Relaxed structures: C2F6Se

Hydrostatic pressure was applied to C2F6Se. The atoms and the lattice relaxed at each pressure.

C2F6Se (P21/m), unstable to distortion according to a learned potential, relaxed in HSE06+D3 (VASP) (doubtful: two programs disagree under rev-vdW-DF2):
{"group": "P2_1/m", "cell": {"a": 5.859, "b": 7.829, "c": 5.966, "beta": 99.68}, "sites": [["C", "2e", 0.0195, 0.25, 0.7018], ["C", "2e", 0.1236, 0.25, 0.9464], ["F", "2e", 0.0458, 0.75, 0.9268], ["F", "2e", 0.1669, 0.25, 0.5536], ["F", "4f", 0.2588, 0.1126, 0.0049], ["F", "4f", 0.3281, 0.6002, 0.6021], ["Se", "2e", 0.2811, 0.75, 0.3771]]}

C2F6Se (P21/m), unstable to distortion according to a learned potential, relaxed in r2SCAN+D3(BJ) (VASP) (doubtful: two programs disagree under rev-vdW-DF2):
{"group": "P2_1/m", "cell": {"a": 5.673, "b": 7.546, "c": 5.831, "beta": 98.2}, "sites": [["C", "2e", 0.0192, 0.25, 0.6966], ["C", "2e", 0.1265, 0.25, 0.9435], ["F", "2e", 0.0498, 0.75, 0.9225], ["F", "2e", 0.1706, 0.25, 0.539], ["F", "4f", 0.267, 0.1067, 0.0017], ["F", "4f", 0.335, 0.5947, 0.6115], ["Se", "2e", 0.292, 0.75, 0.3779]]}

C2F6Se (P21/m), at 1.5 GPa, relaxed in HSE06+D3 (VASP) (doubtful: two programs disagree under rev-vdW-DF2):
{"group": "P2_1/m", "cell": {"a": 5.638, "b": 7.504, "c": 5.744, "beta": 98.4}, "sites": [["C", "2e", 0.0278, 0.25, 0.6994], ["C", "2e", 0.1332, 0.25, 0.951], ["F", "2e", 0.0451, 0.75, 0.9174], ["F", "2e", 0.1798, 0.25, 0.5417], ["F", "4f", 0.2727, 0.1069, 0.0113], ["F", "4f", 0.3302, 0.5948, 0.6079], ["Se", "2e", 0.283, 0.75, 0.3747]]}

C2F6Se (P21/m), at 1.5 GPa, relaxed in rev-vdW-DF2 (VASP) (doubtful: two programs disagree under rev-vdW-DF2):
{"group": "P2_1/m", "cell": {"a": 5.577, "b": 7.393, "c": 5.715, "beta": 97.73}, "sites": [["C", "2e", 0.0277, 0.25, 0.6978], ["C", "2e", 0.1352, 0.25, 0.9495], ["F", "2e", 0.0491, 0.75, 0.9158], ["F", "2e", 0.1794, 0.25, 0.5331], ["F", "4f", 0.278, 0.1029, 0.0111], ["F", "4f", 0.3338, 0.59, 0.6157], ["Se", "2e", 0.2917, 0.75, 0.3727]]}

C2F6Se (P21/m), at 1.5 GPa, relaxed in r2SCAN+D3(BJ) (VASP) (doubtful: two programs disagree under rev-vdW-DF2):
{"group": "P2_1/m", "cell": {"a": 5.515, "b": 7.33, "c": 5.653, "beta": 97.03}, "sites": [["C", "2e", 0.0283, 0.25, 0.6945], ["C", "2e", 0.1351, 0.25, 0.9473], ["F", "2e", 0.05, 0.75, 0.9159], ["F", "2e", 0.1831, 0.25, 0.5285], ["F", "4f", 0.2783, 0.1028, 0.0084], ["F", "4f", 0.3344, 0.591, 0.6147], ["Se", "2e", 0.2906, 0.75, 0.3745]]}

C2F6Se (P21/m), at 3 GPa, relaxed in HSE06+D3 (VASP) (doubtful: two programs disagree under rev-vdW-DF2):
{"group": "P2_1/m", "cell": {"a": 5.52, "b": 7.33, "c": 5.618, "beta": 97.58}, "sites": [["C", "2e", 0.0325, 0.25, 0.6973], ["C", "2e", 0.1378, 0.25, 0.9529], ["F", "2e", 0.0468, 0.75, 0.9135], ["F", "2e", 0.1869, 0.25, 0.5335], ["F", "4f", 0.2793, 0.1037, 0.015], ["F", "4f", 0.3312, 0.5918, 0.6109], ["Se", "2e", 0.284, 0.75, 0.373]]}

C2F6Se (P21/m), at 3 GPa, relaxed in rev-vdW-DF2 (VASP) (doubtful: two programs disagree under rev-vdW-DF2):
{"group": "P2_1/m", "cell": {"a": 5.478, "b": 7.237, "c": 5.604, "beta": 97.03}, "sites": [["C", "2e", 0.0304, 0.25, 0.6951], ["C", "2e", 0.1371, 0.25, 0.9506], ["F", "2e", 0.0535, 0.75, 0.9138], ["F", "2e", 0.1836, 0.25, 0.5247], ["F", "4f", 0.2814, 0.1, 0.0149], ["F", "4f", 0.3356, 0.5874, 0.6193], ["Se", "2e", 0.294, 0.75, 0.3717]]}

C2F6Se (P21/m), at 4.5 GPa, relaxed in HSE06+D3 (VASP) (doubtful: two programs disagree under rev-vdW-DF2):
{"group": "P2_1/m", "cell": {"a": 5.441, "b": 7.199, "c": 5.531, "beta": 97.06}, "sites": [["C", "2e", 0.0336, 0.25, 0.6948], ["C", "2e", 0.1383, 0.25, 0.9535], ["F", "2e", 0.0509, 0.75, 0.9122], ["F", "2e", 0.1894, 0.25, 0.5267], ["F", "4f", 0.2811, 0.1013, 0.0175], ["F", "4f", 0.3337, 0.5896, 0.6145], ["Se", "2e", 0.2868, 0.75, 0.373]]}

C2F6Se (P21/m), at 4.5 GPa, relaxed in rev-vdW-DF2 (VASP) (doubtful: two programs disagree under rev-vdW-DF2):
{"group": "P2_1/m", "cell": {"a": 5.405, "b": 7.12, "c": 5.525, "beta": 96.5}, "sites": [["C", "2e", 0.0323, 0.25, 0.6925], ["C", "2e", 0.1383, 0.25, 0.9508], ["F", "2e", 0.0571, 0.75, 0.9135], ["F", "2e", 0.1864, 0.25, 0.5175], ["F", "4f", 0.2836, 0.0979, 0.0173], ["F", "4f", 0.3369, 0.5855, 0.622], ["Se", "2e", 0.2957, 0.75, 0.371]]}

C2F6Se (P21/m), at 4.5 GPa, relaxed in r2SCAN+D3(BJ) (VASP) (doubtful: two programs disagree under rev-vdW-DF2):
{"group": "P2_1/m", "cell": {"a": 5.36, "b": 7.076, "c": 5.476, "beta": 95.98}, "sites": [["C", "2e", 0.0337, 0.25, 0.6899], ["C", "2e", 0.1391, 0.25, 0.9491], ["F", "2e", 0.0565, 0.75, 0.9134], ["F", "2e", 0.1906, 0.25, 0.5141], ["F", "4f", 0.2845, 0.0981, 0.0152], ["F", "4f", 0.337, 0.5867, 0.6204], ["Se", "2e", 0.2933, 0.75, 0.373]]}
